Relaxed point defects in ZnGeIn2N4 (P-4)

Each is one defect in a periodic cell, named by the atoms that it adds and removes. Nearby atoms may have rearranged, and its site needn't be the most stable one. Unless it was free, the lattice is the bulk crystal's, which may come from another functional.

One N vacancy (Ge20In40N79Zn20, charge +1), loosely relaxed in r2SCAN:
159
Lattice="9.5386 0 0 0 9.5386 0 0 0 23.506" pbc="T T T"
Zn 0.001 0.002 -0.001
Zn 4.768 0 -0.002
Ge 2.384 2.384 0.003
Ge 7.154 2.385 0.001
Zn 4.769 4.771 -0.001
Zn 9.537 4.769 -0.002
Ge 2.385 7.155 0.002
Ge 7.154 7.154 0.002
N 1.354 1.189 1.043
N 6.122 1.188 1.036
N 3.415 3.581 1.038
N 8.185 3.582 1.039
N 1.354 5.957 1.036
N 6.123 5.958 1.04
N 3.416 8.35 1.039
N 8.185 8.351 1.037
Zn 4.768 2.384 2.048
Zn -0.001 7.153 2.046
Ge 7.153 0 2.077
Zn 9.536 2.386 2.053
Ge 2.384 4.769 2.078
Ge 7.154 4.769 2.08
Zn 4.768 7.154 2.052
Ge 2.386 9.537 2.081
N 3.595 1.047 3.106
N 8.358 1.047 3.105
N 1.175 3.724 3.105
N 5.942 3.722 3.103
N 3.593 5.814 3.104
N 8.363 5.818 3.104
N 1.175 8.487 3.103
N 5.946 8.493 3.105
Zn 2.385 2.387 4.111
Zn 7.144 2.383 4.113
Zn 2.383 7.146 4.114
Zn 7.152 7.154 4.112
Ge -0.001 9.537 4.144
Ge 4.768 4.768 4.15
Ge 9.537 4.771 4.15
Ge 4.769 9.536 4.15
N 1.102 1.14 5.175
N 5.867 1.138 5.196
N 3.665 3.627 5.186
N 8.428 3.632 5.178
N 1.103 5.903 5.196
N 5.872 5.908 5.181
N 3.666 8.393 5.18
N 8.436 8.399 5.183
In 2.386 9.537 6.448
In 4.761 2.386 6.517
In 9.534 2.388 6.49
In 2.386 4.76 6.474
In 7.151 4.771 6.466
In 4.77 7.15 6.508
In 9.535 7.155 6.511
In 7.154 9.531 6.466
N 3.533 1.19 7.824
N 8.337 1.199 7.814
N 1.211 3.546 7.823
N 5.985 3.569 7.813
N 3.551 5.966 7.811
N 8.327 5.962 7.815
N 5.982 8.342 7.813
N 1.216 8.359 7.818
In 0.025 0.029 9.099
In 4.775 0.003 9.102
In 7.155 2.384 9.133
In 0.008 4.771 9.102
In 4.755 4.756 9.099
In 2.383 7.152 9.132
In 7.161 7.16 9.132
In 2.339 2.336 9.154
N 5.955 1.191 10.434
N 3.551 3.542 10.425
N 8.398 3.541 10.443
N 1.186 5.958 10.433
N 5.954 5.951 10.433
N 3.546 8.391 10.441
N 8.389 8.386 10.425
In 2.353 0.036 11.746
In 7.151 0.006 11.746
In 0.045 2.35 11.747
In 2.385 4.773 11.745
In 7.172 4.755 11.746
In 4.759 7.166 11.747
In 4.775 2.384 11.756
In 0.007 7.152 11.752
N 8.373 1.181 13.047
N 3.567 1.191 13.054
N 1.198 3.571 13.052
N 5.962 3.582 13.059
N 3.58 5.955 13.055
N 8.355 5.958 13.057
N 1.184 8.374 13.051
N 5.96 8.356 13.054
In 0.002 0.004 14.416
In 2.391 2.39 14.386
In 7.163 2.387 14.366
In 4.774 4.774 14.395
In 9.537 4.765 14.393
In 2.39 7.161 14.363
In 7.154 7.155 14.367
In 4.767 9.534 14.393
N 1.2 1.218 15.701
N 5.966 1.214 15.681
N 3.581 3.563 15.694
N 8.346 3.556 15.693
N 1.197 5.985 15.68
N 5.967 5.985 15.691
N 3.572 8.328 15.693
N 8.343 8.325 15.692
In 2.387 0.002 17.003
In 7.153 0 16.993
In 0 2.387 17.045
In 4.774 2.387 17.037
In 2.387 4.774 16.994
In 7.154 4.772 16.996
In 0.001 7.154 17.036
In 4.771 7.155 17.038
N 3.636 1.106 18.325
N 8.397 1.103 18.324
N 1.14 3.672 18.324
N 5.91 3.668 18.324
N 3.631 5.876 18.324
N 8.403 5.874 18.324
N 1.138 8.434 18.325
N 5.908 8.438 18.324
Ge 4.772 0.002 19.361
Ge 9.537 -0.001 19.358
Zn 2.388 2.389 19.388
Zn 7.153 2.386 19.39
Ge 0.001 4.772 19.361
Ge 4.77 4.771 19.358
Zn 2.385 7.155 19.391
Zn 7.155 7.156 19.389
N 1.047 1.178 20.402
N 5.818 1.178 20.409
N 3.723 3.595 20.408
N 8.492 3.595 20.407
N 1.048 5.947 20.41
N 5.817 5.948 20.405
N 3.722 8.365 20.407
N 8.491 8.363 20.408
Ge 0.001 2.385 21.429
Ge 4.769 2.386 21.431
Ge 0 7.155 21.431
Ge 4.769 7.156 21.429
Zn 2.384 0.002 21.452
Zn 7.154 0.001 21.456
Zn 2.385 4.77 21.455
Zn 7.153 4.771 21.453
N 3.579 1.355 22.474
N 8.351 1.355 22.474
N 1.189 3.415 22.474
N 5.958 3.417 22.474
N 3.581 6.125 22.473
N 8.35 6.124 22.474
N 1.189 8.187 22.474
N 5.958 8.185 22.474

One Zn vacancy (Ge20In40N80Zn19, charge -2), relaxed in r2SCAN:
159
Lattice="9.5386 0 0 0 9.5386 0 0 0 23.506" pbc="T T T"
Ge 2.395 2.395 0.028
Zn -0.001 4.768 0.003
Zn 4.768 4.768 -0.001
Ge 7.143 7.141 0.028
N 6.114 1.195 1.029
N 3.445 3.61 1.043
N 8.172 3.583 1.033
N 6.092 5.926 1.042
N 1.366 5.953 1.033
N 3.424 8.341 1.03
N 1.424 1.273 1.089
N 8.113 8.264 1.089
Ge 2.365 0.016 2.026
Zn 9.529 2.325 1.963
Zn 4.763 2.371 2.047
Zn 0.006 7.209 1.965
Zn 4.773 7.165 2.047
Ge 7.173 9.519 2.026
Ge 2.388 4.773 2.076
Ge 7.149 4.764 2.076
N 3.598 1.034 3.109
N 8.352 1.043 3.088
N 1.171 3.723 3.091
N 5.945 3.712 3.113
N 3.591 5.825 3.114
N 8.366 5.813 3.091
N 1.183 8.494 3.087
N 5.938 8.501 3.108
Zn 2.371 2.37 4.062
Zn 7.16 2.367 4.093
Ge -0.001 4.768 4.121
Ge 4.768 4.768 4.138
Zn 2.375 7.169 4.093
Zn 7.165 7.167 4.062
Ge 4.768 9.537 4.139
Ge 9.536 9.537 4.11
N 1.095 1.136 5.167
N 5.876 1.138 5.186
N 3.658 3.624 5.169
N 8.436 3.628 5.172
N 1.099 5.909 5.172
N 5.878 5.912 5.169
N 3.66 8.399 5.186
N 8.44 8.399 5.168
In 2.377 0.002 6.445
In 2.379 4.767 6.441
In 7.156 4.768 6.441
In 7.158 9.532 6.445
In 0 2.384 6.487
In 4.766 2.385 6.489
In 4.77 7.152 6.489
In 9.535 7.153 6.488
N 3.551 1.196 7.802
N 8.325 1.194 7.802
N 1.213 3.571 7.801
N 5.985 3.571 7.8
N 3.552 5.963 7.797
N 8.323 5.963 7.801
N 1.21 8.341 7.801
N 5.984 8.34 7.803
In 4.769 0 9.091
In 2.382 2.384 9.124
In 7.155 2.384 9.122
In 0 4.768 9.091
In 4.768 4.769 9.089
In 2.383 7.153 9.12
In 7.153 7.151 9.123
In 9.538 9.537 9.095
N 1.183 1.188 10.436
N 5.954 1.188 10.435
N 3.587 3.579 10.432
N 8.356 3.579 10.437
N 1.184 5.957 10.434
N 5.954 5.953 10.433
N 3.584 8.349 10.432
N 8.351 8.35 10.436
In 2.386 -0.001 11.747
In 2.387 4.767 11.745
In 7.156 4.769 11.75
In 7.152 -0.001 11.752
In 0.003 2.386 11.759
In 4.768 2.384 11.755
In 0 7.156 11.754
In 4.768 7.15 11.75
N 3.582 1.182 13.071
N 8.349 1.185 13.07
N 1.192 3.588 13.073
N 5.958 3.584 13.07
N 3.58 5.952 13.069
N 8.351 5.955 13.072
N 1.19 8.354 13.069
N 5.954 8.35 13.069
In 0.001 0.002 14.407
In 4.771 -0.001 14.411
In 2.388 2.384 14.381
In 7.155 2.383 14.381
In 0 4.77 14.412
In 4.77 4.769 14.409
In 2.386 7.155 14.379
In 7.154 7.156 14.381
N 1.198 1.213 15.702
N 5.966 1.214 15.705
N 3.577 3.556 15.705
N 8.342 3.555 15.703
N 1.199 5.984 15.703
N 5.962 5.985 15.704
N 3.574 8.325 15.703
N 8.345 8.327 15.701
In 2.384 -0.001 17.016
In 7.157 0.001 17.015
In 2.388 4.771 17.015
In 7.151 4.767 17.014
In 4.771 2.381 17.062
In 9.535 2.378 17.057
In 0.005 7.159 17.057
In 4.769 7.157 17.063
N 3.631 1.1 18.331
N 8.404 1.097 18.336
N 1.138 3.663 18.317
N 5.911 3.66 18.336
N 3.628 5.878 18.335
N 8.401 5.875 18.316
N 1.137 8.441 18.335
N 5.91 8.439 18.331
Ge 0.001 0 19.395
Ge 4.77 0 19.386
Zn 2.369 2.376 19.409
Zn 7.169 2.371 19.44
Ge 0 4.769 19.367
Ge 4.769 4.769 19.371
Zn 2.37 7.166 19.441
Zn 7.17 7.161 19.409
N 1.044 1.186 20.417
N 5.816 1.171 20.414
N 3.713 3.59 20.393
N 8.504 3.598 20.396
N 1.036 5.94 20.397
N 5.826 5.948 20.393
N 3.723 8.367 20.414
N 8.495 8.351 20.416
Ge 4.767 2.387 21.431
Ge 4.772 7.151 21.431
Zn 2.326 0.009 21.54
Ge 9.521 2.365 21.481
Zn 2.373 4.774 21.457
Zn 7.165 4.762 21.456
Ge 0.017 7.172 21.48
Zn 7.212 9.528 21.54
N 8.261 1.426 22.412
N 1.278 8.11 22.412
N 3.583 1.367 22.473
N 1.198 3.423 22.477
N 5.929 3.443 22.464
N 3.61 6.094 22.464
N 8.34 6.114 22.476
N 5.955 8.17 22.473
Ge 7.143 2.393 23.48
Ge 2.395 7.144 23.48
Zn 4.769 9.537 23.5

One Zn vacancy (Ge20In40N80Zn19, charge -1, atomic moments summing to 0.7 μB), relaxed in r2SCAN:
159
Lattice="9.5386 0 0 0 9.5386 0 0 0 23.506" pbc="T T T"
Ge 2.402 2.404 0.013
Zn 4.768 4.768 -0.001
Zn 9.537 4.768 0.002
Ge 7.136 7.133 0.013
N 6.114 1.194 1.03
N 3.439 3.606 1.041
N 8.175 3.585 1.036
N 6.098 5.931 1.04
N 1.361 5.952 1.036
N 3.423 8.342 1.031
N 1.424 1.282 1.096
N 8.114 8.256 1.094
Ge 2.368 0.004 2.041
Zn 9.527 2.341 1.991
Zn 0.008 7.196 1.991
Ge 7.169 9.532 2.04
Zn 4.762 2.374 2.055
Ge 2.385 4.77 2.082
Ge 7.15 4.767 2.081
Zn 4.774 7.161 2.055
N 3.593 1.036 3.1
N 8.357 1.044 3.089
N 1.171 3.72 3.092
N 5.944 3.714 3.107
N 3.591 5.822 3.108
N 8.365 5.817 3.092
N 1.179 8.493 3.088
N 5.943 8.499 3.098
Zn 2.375 2.372 4.086
Zn 7.158 2.371 4.103
Ge 4.768 4.768 4.142
Ge 9.537 4.769 4.13
Zn 2.377 7.165 4.103
Zn 7.161 7.165 4.087
Ge 4.768 9.537 4.139
Ge 9.537 9.537 4.124
N 1.098 1.137 5.169
N 5.872 1.138 5.177
N 3.66 3.625 5.168
N 8.434 3.628 5.168
N 1.101 5.908 5.169
N 5.876 5.91 5.168
N 3.664 8.397 5.177
N 8.438 8.399 5.168
In 2.381 4.768 6.45
In 7.155 4.768 6.45
In 2.381 -0.001 6.451
In 4.766 2.384 6.495
In 9.537 2.384 6.494
In 4.77 7.152 6.495
In 9.536 7.152 6.494
In 7.155 9.535 6.452
N 3.552 1.194 7.799
N 8.324 1.195 7.799
N 1.213 3.57 7.799
N 5.984 3.571 7.798
N 3.553 5.964 7.797
N 8.324 5.964 7.799
N 1.21 8.341 7.799
N 5.983 8.34 7.799
In 4.771 0 9.095
In 2.383 2.383 9.126
In 7.155 2.385 9.125
In 0 4.767 9.095
In 4.769 4.768 9.094
In 2.383 7.154 9.124
In 7.153 7.151 9.125
In 9.536 9.536 9.098
N 1.183 1.186 10.434
N 5.953 1.19 10.433
N 3.585 3.579 10.431
N 8.356 3.579 10.435
N 1.185 5.955 10.433
N 5.953 5.955 10.432
N 8.352 8.347 10.434
N 3.583 8.35 10.431
In 2.385 -0.001 11.748
In 7.153 0 11.746
In 2.386 4.766 11.748
In 7.155 4.769 11.747
In 0.002 2.383 11.757
In 4.769 2.385 11.754
In 0.002 7.154 11.753
In 4.768 7.154 11.75
N 3.582 1.184 13.071
N 8.349 1.184 13.071
N 1.19 3.585 13.073
N 5.959 3.585 13.072
N 3.581 5.954 13.069
N 8.35 5.955 13.071
N 1.189 8.353 13.071
N 5.957 8.353 13.069
In 0.002 0.001 14.406
In 4.771 0 14.407
In 2.387 2.385 14.378
In 7.155 2.384 14.38
In 0.002 4.77 14.408
In 4.769 4.77 14.406
In 2.387 7.154 14.377
In 7.154 7.156 14.38
N 1.198 1.214 15.705
N 5.965 1.214 15.707
N 3.577 3.555 15.706
N 8.343 3.556 15.706
N 1.199 5.984 15.705
N 5.964 5.985 15.706
N 3.574 8.326 15.706
N 8.345 8.327 15.705
In 2.385 0 17.011
In 7.156 0 17.01
In 2.388 4.77 17.008
In 7.153 4.768 17.008
In -0.001 2.383 17.051
In 4.77 2.383 17.055
In 0.002 7.156 17.052
In 4.769 7.156 17.054
N 3.632 1.101 18.336
N 8.404 1.099 18.335
N 1.139 3.666 18.326
N 5.911 3.662 18.336
N 3.629 5.876 18.335
N 8.401 5.873 18.326
N 1.137 8.44 18.335
N 5.909 8.438 18.335
Ge 0.001 -0.001 19.382
Ge 4.77 -0.001 19.378
Zn 2.373 2.378 19.398
Zn 7.165 2.375 19.414
Ge 0 4.769 19.366
Ge 4.769 4.769 19.365
Zn 2.374 7.162 19.414
Zn 7.166 7.16 19.398
N 1.044 1.181 20.418
N 5.82 1.172 20.416
N 3.716 3.59 20.397
N 8.499 3.594 20.404
N 1.04 5.944 20.404
N 5.823 5.948 20.397
N 3.72 8.365 20.416
N 8.495 8.356 20.417
Ge 4.767 2.386 21.426
Zn 2.375 4.771 21.447
Zn 7.163 4.766 21.447
Ge 4.771 7.15 21.426
Zn 2.342 0.012 21.514
Ge 9.533 2.371 21.464
Ge 0.005 7.166 21.464
Zn 7.197 9.525 21.515
N 8.249 1.429 22.407
N 1.29 8.107 22.406
N 3.585 1.364 22.472
N 1.195 3.422 22.477
N 5.934 3.442 22.464
N 3.603 6.094 22.464
N 8.343 6.115 22.476
N 5.954 8.172 22.472
Ge 7.133 2.403 23.499
Ge 2.404 7.132 23.499
Zn 4.768 9.537 23.501

One Ge vacancy (Ge19In40N80Zn20, charge -4), loosely relaxed in r2SCAN:
159
Lattice="9.5386 0 0 0 9.5386 0 0 0 23.506" pbc="T T T"
Ge 2.377 2.372 0.022
Ge 7.155 2.375 0.022
Zn 4.768 4.767 0.012
Zn 9.537 4.768 0.036
Ge 2.382 7.16 0.019
Ge 7.16 7.164 0.022
Zn 9.536 -0.001 0.065
N 1.369 1.17 1.04
N 6.09 1.166 0.964
N 3.417 3.58 1.015
N 8.187 3.589 1.006
N 1.35 5.945 1.003
N 6.121 5.954 1.015
N 3.447 8.367 0.963
N 8.167 8.365 1.04
Zn 4.787 2.364 2.038
Zn 4.751 7.17 2.038
Ge 7.159 0.035 2.129
Ge 2.378 4.774 2.069
Ge 7.16 4.76 2.07
Ge 2.38 9.501 2.126
Zn 0.015 2.28 2.173
Zn 9.521 7.256 2.173
N 8.208 1.189 3.035
N 1.337 8.34 3.027
N 3.624 1.047 3.065
N 1.177 3.729 3.069
N 5.926 3.731 3.064
N 3.611 5.802 3.063
N 8.358 5.807 3.071
N 5.913 8.487 3.065
Zn 2.438 2.413 4.126
Zn 7.123 2.388 4.107
Ge 4.769 4.767 4.134
Ge 9.537 4.767 4.136
Zn 2.414 7.145 4.109
Zn 7.099 7.124 4.126
Ge 4.769 9.536 4.147
N 5.835 1.157 5.188
N 1.328 1.304 5.239
N 8.422 3.647 5.169
N 3.687 3.662 5.176
N 1.113 5.89 5.168
N 5.848 5.874 5.176
N 8.212 8.23 5.238
N 3.702 8.378 5.187
In 2.372 0.01 6.411
In 0.022 2.33 6.417
In 9.511 7.202 6.42
In 7.166 9.526 6.409
In 4.736 2.38 6.511
In 2.362 4.753 6.461
In 7.172 4.782 6.46
In 4.801 7.156 6.512
N 3.571 1.182 7.846
N 8.316 1.205 7.787
N 1.192 3.573 7.82
N 5.98 3.576 7.803
N 3.556 5.958 7.801
N 8.341 5.959 7.82
N 1.217 8.33 7.785
N 5.968 8.354 7.844
In 9.534 9.535 9.049
In 2.371 2.379 9.104
In 7.16 2.382 9.104
In 4.768 4.768 9.09
In 9.537 4.767 9.093
In 2.377 7.156 9.101
In 7.163 7.154 9.104
In 4.771 9.537 9.118
N 1.173 1.177 10.432
N 3.582 3.575 10.438
N 8.349 3.574 10.45
N 1.192 5.959 10.446
N 5.956 5.957 10.439
N 8.359 8.355 10.433
N 5.966 1.198 10.457
N 3.569 8.34 10.454
In 2.371 -0.001 11.738
In 0.002 2.377 11.74
In 4.77 2.39 11.746
In 2.388 4.765 11.734
In 7.153 4.769 11.736
In 4.767 7.147 11.741
In 0.002 7.158 11.736
In 7.163 9.536 11.736
N 3.578 1.182 13.073
N 8.353 1.183 13.083
N 1.188 3.582 13.075
N 5.96 3.586 13.083
N 3.58 5.95 13.08
N 8.352 5.957 13.074
N 1.184 8.351 13.084
N 5.957 8.353 13.072
In 0.001 0 14.402
In 4.769 0 14.392
In 2.386 2.384 14.366
In 7.155 2.382 14.37
In 0.001 4.769 14.393
In 4.77 4.77 14.398
In 2.385 7.153 14.367
In 7.153 7.156 14.365
N 1.199 1.216 15.713
N 5.963 1.213 15.711
N 3.573 3.555 15.711
N 8.343 3.557 15.711
N 1.196 5.984 15.712
N 5.967 5.986 15.712
N 3.574 8.325 15.71
N 8.341 8.323 15.713
In 2.386 0 17
In 7.153 0.001 16.999
In 0 2.385 17.042
In 4.768 2.384 17.043
In 2.385 4.769 17
In 7.154 4.77 17
In 4.77 7.157 17.043
In 9.537 7.154 17.044
N 3.631 1.101 18.338
N 8.399 1.103 18.336
N 1.138 3.668 18.337
N 5.908 3.667 18.335
N 3.631 5.873 18.335
N 8.4 5.87 18.337
N 1.14 8.436 18.336
N 5.908 8.439 18.338
Ge -0.001 -0.001 19.368
Ge 4.769 0 19.374
Zn 2.384 2.384 19.396
Zn 7.154 2.386 19.396
Ge -0.001 4.769 19.372
Ge 4.768 4.769 19.368
Zn 2.384 7.152 19.397
Zn 7.154 7.155 19.396
N 1.045 1.178 20.404
N 5.818 1.178 20.409
N 3.719 3.593 20.403
N 8.491 3.592 20.41
N 1.046 5.946 20.411
N 5.818 5.945 20.403
N 3.72 8.36 20.409
N 8.492 8.36 20.404
Ge 4.767 2.388 21.44
Ge 9.537 2.382 21.445
Ge -0.001 7.156 21.445
Ge 4.77 7.15 21.439
Zn 7.161 0.003 21.475
Zn 2.38 4.764 21.478
Zn 7.155 4.772 21.478
Zn 2.375 9.535 21.475
N 3.563 1.362 22.446
N 5.974 8.175 22.446
N 8.352 1.349 22.466
N 1.191 3.408 22.467
N 5.964 3.415 22.458
N 3.575 6.12 22.456
N 8.346 6.128 22.466
N 1.184 8.188 22.467
Zn 4.768 9.538 23.496

One Ge vacancy (Ge19In40N80Zn20, charge -2, atomic moments summing to 1.5 μB), loosely relaxed in r2SCAN:
159
Lattice="9.5386 0 0 0 9.5386 0 0 0 23.506" pbc="T T T"
Zn 4.774 0.007 -0.002
Zn 4.763 4.757 -0.001
Ge 2.384 7.145 0.007
Ge 7.154 7.157 0.007
N 1.362 1.192 1.034
N 8.177 3.571 1.034
N 1.355 5.957 1.05
N 6.119 5.954 1.042
N 3.42 8.347 1.043
N 8.185 8.345 1.049
N 6.104 1.19 1.066
N 3.435 3.573 1.067
Zn 0.001 2.382 2.024
Zn 0.001 7.15 2.027
Zn 4.77 7.151 2.044
Ge 2.385 0.002 2.067
Ge 7.155 0 2.072
Zn 4.771 2.381 2.054
Ge 2.385 4.764 2.073
Ge 7.155 4.762 2.067
N 3.589 1.043 3.108
N 8.365 1.048 3.099
N 1.176 3.716 3.099
N 5.952 3.721 3.108
N 3.594 5.817 3.105
N 8.363 5.811 3.096
N 1.177 8.492 3.095
N 5.947 8.486 3.105
Ge 0.001 -0.001 4.137
Zn 2.383 2.384 4.108
Zn 7.16 2.381 4.108
Ge 0.002 4.766 4.137
Ge 4.773 4.769 4.141
Zn 7.16 7.15 4.104
Zn 2.383 7.155 4.104
Ge 4.769 9.535 4.141
N 1.102 1.139 5.173
N 5.873 1.137 5.172
N 3.668 3.63 5.173
N 8.439 3.63 5.174
N 1.103 5.909 5.169
N 5.874 5.91 5.174
N 3.666 8.396 5.174
N 8.438 8.398 5.17
In 2.385 0 6.457
In 0.002 2.386 6.503
In 4.773 2.385 6.5
In 2.385 4.77 6.457
In 7.157 4.769 6.457
In 0.002 7.154 6.5
In 4.771 7.155 6.503
In 7.155 9.536 6.457
N 3.552 1.202 7.796
N 8.328 1.193 7.797
N 1.212 3.578 7.799
N 5.991 3.568 7.797
N 3.558 5.963 7.798
N 8.322 5.971 7.797
N 1.218 8.339 7.797
N 5.982 8.347 7.8
In 4.767 0.008 9.101
In 2.383 2.39 9.13
In 7.162 2.383 9.131
In 4.774 4.764 9.099
In 9.537 4.777 9.102
In 2.389 7.152 9.13
In 7.153 7.159 9.132
In 0.004 9.534 9.101
N 1.186 1.188 10.429
N 5.955 1.192 10.433
N 3.589 3.579 10.431
N 8.357 3.584 10.431
N 1.186 5.96 10.433
N 5.955 5.957 10.428
N 3.585 8.354 10.429
N 8.355 8.353 10.434
In 2.385 0.003 11.754
In 7.156 0.004 11.756
In 0.004 2.386 11.756
In 4.77 2.385 11.764
In 2.385 4.765 11.752
In 7.153 4.77 11.753
In 0.001 7.157 11.761
In 4.768 7.153 11.753
N 3.584 1.182 13.073
N 8.349 1.195 13.066
N 1.193 3.58 13.068
N 5.957 3.589 13.073
N 3.579 5.956 13.063
N 8.353 5.951 13.068
N 1.186 8.361 13.068
N 5.956 8.352 13.062
In 4.776 -0.001 14.412
In 9.537 0.013 14.408
In 2.385 2.381 14.385
In 7.153 2.387 14.386
In -0.001 4.759 14.408
In 4.761 4.772 14.411
In 2.385 7.159 14.374
In 7.15 7.152 14.374
N 1.194 1.218 15.71
N 5.967 1.214 15.706
N 3.568 3.56 15.704
N 8.345 3.551 15.711
N 1.203 5.975 15.684
N 5.964 5.982 15.699
N 3.573 8.327 15.699
N 8.332 8.336 15.683
In 2.382 0 17.017
In 7.161 0.002 17.014
In 2.373 4.769 17.014
In 7.152 4.767 17.016
In 4.767 7.153 17.044
In 9.535 7.154 17.013
In 4.765 2.385 17.052
In 9.537 2.382 17.077
N 3.633 1.106 18.323
N 8.412 1.081 18.343
N 1.122 3.687 18.342
N 5.901 3.661 18.323
N 3.63 5.872 18.326
N 8.398 5.905 18.293
N 1.136 8.399 18.293
N 5.906 8.433 18.326
Ge 4.76 0.001 19.353
Ge 4.773 4.764 19.353
Ge 9.499 4.77 19.385
Zn 7.165 7.149 19.378
Zn 2.368 7.153 19.377
Ge 0.036 9.535 19.386
Zn 2.303 2.402 19.457
Zn 7.228 2.362 19.456
N 1.225 1.021 20.317
N 8.306 3.745 20.315
N 5.809 1.17 20.397
N 3.724 3.594 20.397
N 1.042 5.953 20.408
N 5.8 5.96 20.399
N 3.733 8.342 20.399
N 8.492 8.349 20.407
Ge 4.767 2.382 21.415
Zn 2.401 4.786 21.437
Zn 7.128 4.799 21.445
Ge 4.767 7.151 21.426
Ge 9.537 7.152 21.434
Zn 2.406 9.507 21.444
Zn 7.134 9.515 21.437
N 3.597 1.347 22.478
N 5.939 3.416 22.477
N 3.591 6.125 22.484
N 8.344 6.133 22.49
N 1.193 8.17 22.49
N 5.945 8.175 22.484
N 8.208 1.174 22.584
N 1.328 3.588 22.586
Zn 0.033 0.047 23.437
Zn 9.505 4.717 23.438
Ge 2.392 2.384 23.489
Ge 7.146 2.381 23.487

One Ge vacancy (Ge19In40N80Zn20, charge -1, atomic moments summing to 2.2 μB), loosely relaxed in r2SCAN:
159
Lattice="9.5386 0 0 0 9.5386 0 0 0 23.506" pbc="T T T"
Zn 4.773 0.007 0.004
Zn 4.763 4.757 0.004
Ge 2.384 7.146 0.011
Ge 7.153 7.158 0.011
N 1.363 1.191 1.034
N 8.177 3.573 1.033
N 1.353 5.957 1.048
N 6.119 5.954 1.041
N 3.42 8.348 1.041
N 8.186 8.344 1.048
N 6.103 1.19 1.065
N 3.437 3.573 1.065
Zn 0 2.381 2.026
Zn 0 7.15 2.035
Zn 4.769 7.151 2.048
Ge 2.385 0.001 2.071
Ge 7.154 0 2.073
Zn 4.77 2.38 2.061
Ge 2.385 4.763 2.074
Ge 7.155 4.762 2.071
N 3.589 1.042 3.109
N 8.365 1.048 3.098
N 1.175 3.715 3.099
N 5.951 3.721 3.108
N 3.593 5.816 3.105
N 8.363 5.811 3.097
N 1.176 8.49 3.097
N 5.947 8.485 3.105
Zn 2.382 2.383 4.11
Zn 7.159 2.38 4.109
Ge 0.002 4.765 4.139
Ge 4.772 4.768 4.143
Zn 7.159 7.149 4.107
Zn 2.383 7.153 4.106
Ge 0.001 9.537 4.138
Ge 4.769 9.533 4.144
N 1.102 1.138 5.174
N 5.874 1.136 5.174
N 3.667 3.628 5.174
N 8.437 3.628 5.175
N 1.103 5.907 5.172
N 5.875 5.909 5.175
N 3.665 8.395 5.177
N 8.437 8.397 5.172
In 0.002 2.384 6.501
In 4.772 2.383 6.499
In 2.385 4.768 6.457
In 7.156 4.769 6.457
In 0.001 7.153 6.498
In 4.772 7.153 6.502
In 2.383 9.538 6.456
In 7.154 9.535 6.456
N 3.551 1.199 7.799
N 8.326 1.192 7.799
N 1.212 3.576 7.801
N 5.99 3.567 7.799
N 3.559 5.961 7.8
N 8.323 5.969 7.8
N 1.217 8.337 7.801
N 5.98 8.346 7.802
In 4.769 0.008 9.099
In 2.382 2.389 9.129
In 7.161 2.382 9.13
In 0 4.775 9.099
In 4.775 4.763 9.097
In 2.39 7.149 9.129
In 7.151 7.157 9.128
In 0.002 9.535 9.099
N 1.187 1.185 10.431
N 5.954 1.193 10.434
N 3.588 3.579 10.432
N 8.358 3.582 10.433
N 1.186 5.959 10.436
N 5.955 5.956 10.432
N 3.585 8.353 10.431
N 8.352 8.351 10.435
In 2.387 4.765 11.749
In 7.153 4.767 11.749
In 2.388 0.002 11.753
In 7.154 0.005 11.751
In 0.003 2.383 11.752
In 4.771 2.387 11.759
In 0.001 7.157 11.758
In 4.768 7.153 11.752
N 3.587 1.184 13.072
N 8.347 1.194 13.067
N 1.193 3.578 13.066
N 5.956 3.59 13.074
N 3.578 5.957 13.065
N 8.353 5.95 13.067
N 1.185 8.362 13.069
N 5.958 8.351 13.063
In 9.537 0.013 14.404
In 2.388 2.381 14.381
In 7.151 2.388 14.383
In 0.003 4.76 14.404
In 4.761 4.772 14.408
In 2.384 7.16 14.373
In 7.154 7.152 14.373
In 4.776 9.537 14.407
N 1.193 1.22 15.708
N 5.965 1.214 15.705
N 3.571 3.556 15.704
N 8.344 3.556 15.705
N 1.202 5.977 15.688
N 5.965 5.983 15.698
N 3.574 8.326 15.699
N 8.336 8.335 15.688
In 2.383 0.001 17.01
In 7.158 0.002 17.01
In 2.38 4.769 17.009
In 7.15 4.767 17.011
In 4.767 7.152 17.044
In 9.537 7.155 17.017
In 4.767 2.384 17.054
In 9.534 2.386 17.066
N 3.627 1.107 18.327
N 8.408 1.089 18.338
N 1.127 3.682 18.336
N 5.905 3.661 18.326
N 3.631 5.872 18.326
N 8.396 5.903 18.3
N 1.138 8.405 18.301
N 5.904 8.436 18.324
Ge 4.76 0.001 19.356
Zn 2.334 2.417 19.443
Zn 7.197 2.352 19.442
Ge 4.774 4.767 19.356
Ge 9.526 4.789 19.365
Zn 2.376 7.153 19.384
Zn 7.156 7.154 19.383
Ge 0.007 9.518 19.366
N 1.244 1.009 20.278
N 8.288 3.76 20.277
N 5.805 1.169 20.4
N 3.729 3.598 20.4
N 1.047 5.956 20.41
N 5.802 5.96 20.401
N 3.731 8.346 20.401
N 8.488 8.348 20.409
Ge 4.768 2.384 21.424
Zn 2.405 4.785 21.447
Ge 4.767 7.154 21.432
Ge 9.537 7.152 21.44
Zn 7.131 9.519 21.447
Zn 7.123 4.804 21.464
Zn 2.412 9.503 21.464
N 3.591 1.35 22.477
N 5.947 3.416 22.477
N 3.591 6.127 22.483
N 8.343 6.131 22.487
N 1.193 8.173 22.487
N 5.946 8.177 22.484
N 8.219 1.181 22.576
N 1.318 3.582 22.576
Zn 0.027 0.043 23.453
Ge 2.387 2.39 23.494
Ge 7.152 2.375 23.493
Zn 9.512 4.723 23.455
